Relaxed surfaces of Sc2AlSi2 (P4/mbm)

Miller indices refer to the conventional cell with roughly a = 6.6 Å, c = 4.0 Å. A slab's termination, or an adsorbate's site, needn't be the most stable one. Unless it was free, the lattice is the bulk crystal's, which may come from another functional.

A (100) slab (8 Al, 16 Sc and 16 Si atoms), relaxed in r2SCAN:
40
Lattice="3.998 0 0 0 13.1676 0 0 0 28.0676" pbc="T T F"
Al 1.999 9.948 7.591
Si 1.999 12.42 8.241
Si 1.999 5.977 8.277
Sc 0 7.782 8.506
Sc 0 1 8.661
Sc 0 4.584 9.515
Sc 0 11.079 9.621
Si 1.999 2.491 9.775
Si 1.999 9.052 9.956
Al 1.999 -0.001 10.72
Al 1.999 6.594 10.697
Si 1.999 4.103 11.508
Si 1.999 10.69 11.619
Sc 0 2.124 11.85
Sc 0 8.713 11.92
Sc 0 5.411 12.871
Sc 0 12.011 12.901
Si 1.999 0.817 13.193
Si 1.999 7.401 13.208
Al 1.999 3.29 13.992
Al 1.999 9.878 14.075
Si 1.999 5.767 14.86
Si 1.999 12.351 14.875
Sc 0 1.157 15.167
Sc 0 7.757 15.197
Sc 0 4.455 16.148
Sc 0 11.044 16.218
Si 1.999 2.478 16.449
Si 1.999 9.064 16.56
Al 1.999 0.001 17.348
Al 1.999 6.573 17.371
Si 1.999 4.116 18.112
Si 1.999 10.677 18.293
Sc 0 2.089 18.446
Sc 0 8.584 18.552
Sc 0 12.168 19.407
Sc 0 5.386 19.561
Si 1.999 0.748 19.827
Si 1.999 7.191 19.79
Al 1.999 3.22 20.477

A (100) slab (4 Al, 8 Sc and 8 Si atoms), relaxed in r2SCAN with the first 7 atoms held:
20
Lattice="3.998 0 0 0 6.5838 0 0 0 27.2382" pbc="T T F"
Si 1.999 4.121 11.571
Sc 0 2.134 11.9
Sc 0 5.426 12.876
Si 1.999 0.829 13.204
Al 1.999 3.292 14.034
Si 1.999 5.754 14.863
Sc 0 1.158 15.192
Al 1.999 3.436 7.552
Si 1.999 5.921 8.219
Sc 0 1.208 8.45
Sc 0 4.571 9.571
Si 1.999 2.49 9.904
Al 1.999 0.017 10.681
Sc 0 4.449 16.185
Si 1.999 2.481 16.513
Al 1.999 6.567 17.34
Si 1.999 4.088 18.249
Sc 0 2.055 18.504
Sc 0 5.549 19.371
Si 1.999 0.68 19.763

A (310) slab (10 Al, 20 Sc and 20 Si atoms), relaxed in r2SCAN:
50
Lattice="3.998 0 0 0 20.8199 0 0 0 24.2607" pbc="T T F"
Si 1.999 18.623 7.443
Sc 0 12.389 7.653
Si 1.999 1.673 7.818
Sc 0 8.622 7.789
Si 1.999 6.81 7.901
Al 1.999 14.53 8.023
Sc 0 20.445 8.047
Al 1.999 4.236 8.208
Si 1.999 10.467 8.284
Sc 0 17.015 8.333
Si 1.999 12.485 9.526
Sc 0 2.55 9.688
Sc 0 5.969 9.672
Si 1.999 0.615 9.934
Al 1.999 18.776 9.925
Al 1.999 8.302 10.04
Si 1.999 16.126 10.018
Sc 0 10.701 10.433
Sc 0 14.118 10.435
Si 1.999 4.19 10.687
Sc 0 20.541 11.604
Si 1.999 6.257 11.721
Sc 0 17.061 11.778
Al 1.999 2.082 12.13
Si 1.999 9.885 12.115
Al 1.999 12.492 12.13
Si 1.999 15.099 12.146
Sc 0 7.923 12.483
Si 1.999 18.727 12.539
Sc 0 4.443 12.656
Si 1.999 20.794 13.574
Sc 0 10.866 13.826
Sc 0 14.283 13.828
Si 1.999 8.858 14.243
Al 1.999 16.682 14.221
Si 1.999 3.548 14.326
Al 1.999 6.208 14.336
Sc 0 1.614 14.572
Sc 0 19.014 14.589
Si 1.999 12.498 14.735
Sc 0 7.968 15.927
Si 1.999 14.516 15.977
Al 1.999 20.748 16.053
Sc 0 4.539 16.213
Al 1.999 10.454 16.238
Si 1.999 2.491 16.443
Si 1.999 18.174 16.36
Sc 0 16.362 16.471
Sc 0 12.594 16.607
Si 1.999 6.361 16.818

A (201) slab (10 Al, 20 Sc and 20 Si atoms), relaxed in r2SCAN:
50
Lattice="6.5838 0 0 0 10.3577 0 0 0 26.3459" pbc="T T F"
Si 4.155 5.137 7.37
Si 5.72 10.316 7.37
Sc 4.458 2.336 7.741
Sc 5.418 7.515 7.741
Al 6.545 4.659 8.128
Al 3.331 9.838 8.128
Sc 1.138 1.664 8.479
Sc 2.154 6.843 8.479
Si 2.461 4.043 8.583
Si 0.831 9.222 8.583
Si 5.784 3.053 9.976
Si 4.092 8.232 9.976
Sc 5.453 0.215 10.281
Sc 4.423 5.394 10.281
Al 3.305 2.501 10.593
Al 6.571 7.68 10.593
Sc 1.161 4.788 11.011
Sc 2.131 9.967 11.011
Si 0.839 1.985 11.259
Si 2.453 7.164 11.259
Si 4.118 0.967 12.525
Si 5.758 6.146 12.525
Sc 5.443 3.337 12.817
Sc 4.433 8.516 12.817
Al 0 0.445 13.173
Al 3.292 5.623 13.173
Sc 2.151 2.731 13.529
Sc 1.141 7.91 13.529
Si 0.826 5.101 13.821
Si 2.466 10.28 13.821
Si 4.13 4.083 15.087
Si 5.745 9.262 15.087
Sc 4.453 1.28 15.335
Sc 5.423 6.459 15.335
Al 0.013 3.567 15.753
Al 3.279 8.746 15.753
Sc 1.131 0.674 16.065
Sc 2.161 5.853 16.065
Si 2.492 3.015 16.369
Si 0.8 8.194 16.369
Si 5.752 2.025 17.763
Si 4.123 7.204 17.763
Sc 4.43 4.404 17.867
Sc 5.446 9.583 17.867
Al 3.253 1.409 18.218
Al 0.039 6.588 18.218
Sc 1.166 3.732 18.604
Sc 2.126 8.911 18.604
Si 0.863 0.931 18.975
Si 2.429 6.11 18.975

A (211) slab (20 Al, 40 Sc and 40 Si atoms), relaxed in r2SCAN:
100
Lattice="10.133 0 0 4.7323 14.4276 0 0 0 26.7541" pbc="T T F"
Al 0.87 1.563 7.641
Si 4.568 4.305 8.167
Si 11.47 6.071 8.248
Si 11.961 11.508 8.178
Si 8.749 13.284 8.239
Sc 6.777 5.89 8.34
Sc 14.19 13.067 8.339
Sc 3.72 1.697 8.569
Sc 11.186 8.893 8.604
Al 6.666 2.932 8.69
Sc 9.616 3.991 8.694
Al 3.926 10.098 8.686
Sc 6.873 11.219 8.728
Si 8.742 1.324 8.765
Si 9.305 6.732 8.849
Si 6.03 8.569 8.787
Si 6.571 13.973 8.816
Sc 3.779 6.896 9.06
Sc 11.204 14.086 9.078
Al 2.363 4.162 9.638
Al 9.776 11.38 9.638
Sc 8.361 8.724 10.498
Sc 0.931 1.477 10.65
Si 5.585 1.665 10.68
Si 6.08 7.097 10.682
Si 13.003 8.88 10.694
Si 13.49 14.305 10.705
Sc 5.268 4.489 10.951
Al 8.243 5.611 10.978
Sc 12.685 11.696 10.956
Al 5.525 12.831 10.999
Sc 11.154 6.74 11.056
Sc 8.451 13.96 11.057
Si 3.427 2.354 11.294
Si 10.377 4.128 11.29
Si 10.845 9.558 11.294
Si 7.676 11.366 11.279
Sc 8.072 2.494 11.442
Sc 5.367 9.715 11.438
Al 3.934 7.003 12.17
Al 11.357 14.222 12.183
Sc 2.519 4.322 12.949
Sc 9.946 11.535 12.944
Si 10.359 2.656 13.1
Si 7.155 4.464 13.07
Si 7.665 9.857 13.069
Si 4.456 11.68 13.07
Sc 9.566 0.057 13.306
Sc 6.866 7.273 13.296
Al 2.378 1.22 13.402
Al 9.787 8.403 13.352
Sc 12.732 9.567 13.448
Sc 5.298 2.35 13.458
Si 5.01 5.159 13.684
Si 11.938 6.968 13.654
Si 12.441 12.371 13.684
Si 9.232 14.194 13.685
Sc 9.646 5.302 13.805
Sc 6.951 12.516 13.81
Al 8.231 2.62 14.584
Al 5.54 9.829 14.571
Sc 4.093 7.13 15.312
Sc 11.53 14.336 15.316
Si 1.32 0.065 15.46
Si 11.921 5.496 15.464
Si 8.738 7.27 15.46
Si 9.221 12.685 15.475
Sc 1.011 2.883 15.698
Sc 8.446 10.091 15.697
Al 3.922 4.013 15.776
Sc 6.896 5.134 15.803
Al 11.372 11.22 15.755
Sc 4.212 12.355 15.798
Si 3.408 9.746 16.049
Si 9.295 0.744 16.06
Si 6.085 2.527 16.072
Si 6.58 7.959 16.074
Sc 11.234 8.147 16.104
Sc 3.804 0.9 16.256
Al 9.802 5.461 17.117
Al 7.121 12.671 17.116
Sc 8.386 2.728 17.694
Sc 5.693 9.965 17.676
Si 2.86 2.891 17.905
Si 10.326 10.079 17.938
Si 6.134 1.055 17.967
Si 3.423 8.299 17.989
Sc 10.024 12.833 18.026
Sc 0.979 0.731 18.15
Sc 2.549 5.633 18.06
Al 5.499 6.692 18.064
Al 12.971 13.953 18.068
Sc 8.445 7.927 18.185
Sc 5.388 3.734 18.414
Sc 12.841 10.984 18.415
Si 10.828 3.553 18.506
Si 8.148 10.768 18.515
Si 7.597 5.318 18.587
Si 4.936 12.544 18.576
Al 11.294 8.06 19.114

A (110) slab (6 Al, 12 Sc and 12 Si atoms), relaxed in r2SCAN with the first 12 atoms held:
30
Lattice="3.998 0 0 0 9.3109 0 0 0 28.4021" pbc="T T F"
Si 1.999 6.983 11.641
Sc 0 2.328 12.105
Al 1.999 0 12.796
Al 1.999 4.655 12.796
Sc 0 6.983 13.486
Si 1.999 2.328 13.951
Sc 0 0.69 15.124
Sc 0 3.965 15.124
Si 1.999 5.81 15.124
Si 1.999 8.156 15.124
Si 1.999 2.328 16.297
Sc 0 6.983 16.761
Sc 0 6.983 7.556
Al 1.999 4.707 8.123
Al 1.999 9.259 8.123
Sc 0 2.328 8.754
Si 1.999 6.983 9.292
Si 1.999 1.155 10.397
Si 1.999 3.501 10.397
Sc 0 5.363 10.519
Sc 0 8.603 10.519
Al 1.999 0.006 17.477
Al 1.999 4.649 17.477
Sc 0 2.328 18.232
Si 1.999 6.983 18.654
Si 1.999 1.163 19.779
Si 1.999 3.493 19.779
Sc 0 5.354 19.879
Sc 0 8.613 19.879
Si 1.999 6.983 20.967

A (210) slab (16 Al, 32 Sc and 32 Si atoms), relaxed in r2SCAN:
80
Lattice="3.998 0 0 0 29.4437 0 0 0 26.6775" pbc="T T F"
Al 1.999 28.087 7.636
Si 1.999 25.495 7.748
Si 1.999 10.581 7.767
Si 1.999 21.652 7.846
Si 1.999 6.777 7.948
Sc 0 23.52 8.228
Sc 0 8.643 8.278
Sc 0 15.533 8.807
Sc 0 0.604 8.865
Al 1.999 17.701 8.925
Sc 0 20.165 8.898
Al 1.999 2.929 9.045
Sc 0 5.315 9.028
Sc 0 11.791 9.31
Sc 0 26.607 9.434
Si 1.999 13.734 9.644
Si 1.999 9.896 9.97
Si 1.999 24.729 9.983
Si 1.999 28.394 10.099
Al 1.999 22.137 10.295
Al 1.999 7.317 10.393
Si 1.999 15.863 10.68
Si 1.999 19.545 10.689
Si 1.999 1.152 10.825
Si 1.999 4.745 10.845
Sc 0 17.601 11.358
Sc 0 2.855 11.54
Al 1.999 11.777 11.721
Sc 0 9.347 11.772
Sc 0 14.18 11.759
Sc 0 24.107 11.781
Al 1.999 26.497 11.889
Sc 0 28.923 12.009
Sc 0 20.713 12.33
Sc 0 5.953 12.461
Si 1.999 18.802 12.915
Si 1.999 22.459 12.937
Si 1.999 7.71 13.005
Si 1.999 4.056 13.115
Al 1.999 16.199 13.247
Al 1.999 1.467 13.431
Si 1.999 13.61 13.563
Si 1.999 9.956 13.672
Si 1.999 24.651 13.741
Si 1.999 28.308 13.762
Sc 0 11.714 14.217
Sc 0 26.397 14.347
Sc 0 18.187 14.669
Al 1.999 20.613 14.789
Sc 0 3.486 14.918
Sc 0 8.319 14.906
Sc 0 23.003 14.897
Al 1.999 5.89 14.956
Sc 0 14.812 15.137
Sc 0 0.065 15.32
Si 1.999 12.922 15.833
Si 1.999 16.514 15.853
Si 1.999 1.803 15.997
Si 1.999 27.565 15.989
Al 1.999 10.349 16.285
Al 1.999 24.973 16.382
Si 1.999 18.716 16.578
Si 1.999 7.771 16.708
Si 1.999 22.381 16.694
Si 1.999 3.932 17.034
Sc 0 20.503 17.243
Sc 0 5.875 17.368
Sc 0 12.351 17.65
Al 1.999 14.737 17.632
Sc 0 17.062 17.813
Sc 0 26.945 17.779
Al 1.999 29.409 17.753
Sc 0 2.133 17.87
Sc 0 9.023 18.399
Sc 0 23.59 18.45
Si 1.999 10.889 18.73
Si 1.999 25.458 18.832
Si 1.999 7.086 18.911
Si 1.999 21.615 18.93
Al 1.999 19.023 19.042

A (221) slab (12 Al, 24 Sc and 24 Si atoms), relaxed in r2SCAN with the first 25 atoms held:
60
Lattice="9.3109 0 0 4.6555 9.2525 0 0 0 26.381" pbc="T T F"
Si 2.328 2.259 10.869
Si 6.983 6.876 10.885
Sc 5.346 9.194 10.877
Sc 8.621 9.194 10.877
Sc 6.983 4.22 11.473
Si 5.81 1.669 11.882
Si 8.156 1.669 11.882
Al 4.655 6.295 11.882
Al 9.311 6.295 11.882
Sc 11.639 8.37 12.292
Si 2.328 1.079 12.896
Sc 3.965 3.396 12.888
Sc 10.001 3.396 12.888
Si 11.639 5.714 12.88
Sc 6.983 7.675 13.485
Al 4.655 0.498 13.894
Al 9.311 0.498 13.894
Si 5.81 5.124 13.894
Si 8.156 5.124 13.894
Sc 6.983 2.573 14.303
Si 2.328 4.534 14.908
Sc 3.965 6.852 14.9
Sc 10.001 6.852 14.9
Si 11.639 9.169 14.892
Sc 2.328 1.878 15.496
Sc 11.639 6.547 7.549
Si 3.494 4.041 7.804
Si 10.472 4.041 7.804
Al 4.63 8.592 7.921
Al 9.336 8.592 7.921
Sc 2.328 1.536 8.281
Si 6.983 3.48 8.694
Si 6.983 7.986 8.733
Sc 5.346 5.689 8.911
Sc 8.621 5.689 8.911
Sc 6.983 0.822 9.403
Al 4.7 2.812 9.722
Al 9.266 2.812 9.722
Si 10.46 7.479 9.869
Si 12.818 7.479 9.869
Sc 11.639 4.915 10.307
Al 4.641 3.93 15.905
Al 9.325 3.93 15.905
Si 5.802 8.584 15.922
Si 8.164 8.584 15.922
Sc 6.983 6.032 16.271
Si 6.983 3.379 16.882
Sc 5.351 1.067 17.006
Sc 8.616 1.067 17.006
Si 11.639 8.022 17.025
Sc 11.639 5.285 17.497
Al 4.712 7.388 17.922
Al 9.255 7.388 17.922
Si 3.495 2.795 18.008
Si 10.471 2.795 18.008
Sc 2.328 0.175 18.297
Sc 5.416 4.541 18.777
Sc 8.55 4.541 18.777
Si 6.983 2.311 18.936
Si 6.983 6.818 19.079

A (301) slab (12 Al, 24 Sc and 24 Si atoms), relaxed in r2SCAN with the first 24 atoms held:
60
Lattice="6.5838 0 0 0 13.6822 0 0 0 26.3899" pbc="T T F"
Si 2.462 11.867 11.063
Sc 1.158 9.487 11.245
Al 3.292 7.178 11.298
Sc 5.426 4.868 11.351
Si 4.121 2.488 11.532
Si 0.829 6.779 12.025
Sc 2.134 4.398 12.207
Al 0 2.089 12.26
Sc 4.45 13.462 12.313
Si 5.754 11.082 12.494
Si 2.462 1.69 12.987
Al 3.292 10.682 13.221
Sc 1.158 12.992 13.168
Sc 5.426 8.373 13.274
Si 4.121 5.993 13.456
Si 0.829 10.283 13.949
Sc 2.134 7.903 14.13
Sc 4.45 3.284 14.236
Al 0 5.594 14.183
Si 5.754 0.904 14.418
Si 2.462 5.195 14.91
Al 3.292 0.505 15.145
Sc 1.158 2.814 15.092
Sc 5.426 11.878 15.198
Al 3.22 0.078 7.582
Si 4.149 9.173 7.616
Sc 5.376 11.587 7.575
Si 0.73 13.409 8.08
Sc 2.113 11.069 8.364
Si 5.724 4.105 8.542
Sc 4.434 6.477 8.503
Al 6.52 8.825 8.473
Si 2.451 8.316 9.003
Sc 5.43 1.39 9.298
Al 3.314 3.683 9.346
Sc 1.133 5.96 9.347
Si 4.114 12.661 9.653
Si 0.792 3.264 9.993
Sc 2.1 0.878 10.255
Al 0.009 12.272 10.301
Sc 4.416 9.945 10.424
Si 5.773 7.587 10.566
Si 4.105 9.502 15.368
Si 0.808 0.105 15.875
Sc 2.164 11.42 16.02
Al 0.013 9.099 16.112
Sc 4.468 6.825 16.219
Si 5.768 4.427 16.448
Si 2.495 8.685 16.885
Al 3.251 3.931 17.028
Sc 5.447 1.731 17.095
Sc 1.093 6.323 17.077
Si 4.122 13.062 17.413
Sc 2.145 1.215 17.941
Si 0.862 3.601 17.889
Sc 4.515 10.303 18.01
Al 0.037 12.58 17.998
Si 5.909 7.993 18.299
Sc 1.053 9.933 18.74
Si 2.45 12.21 18.824
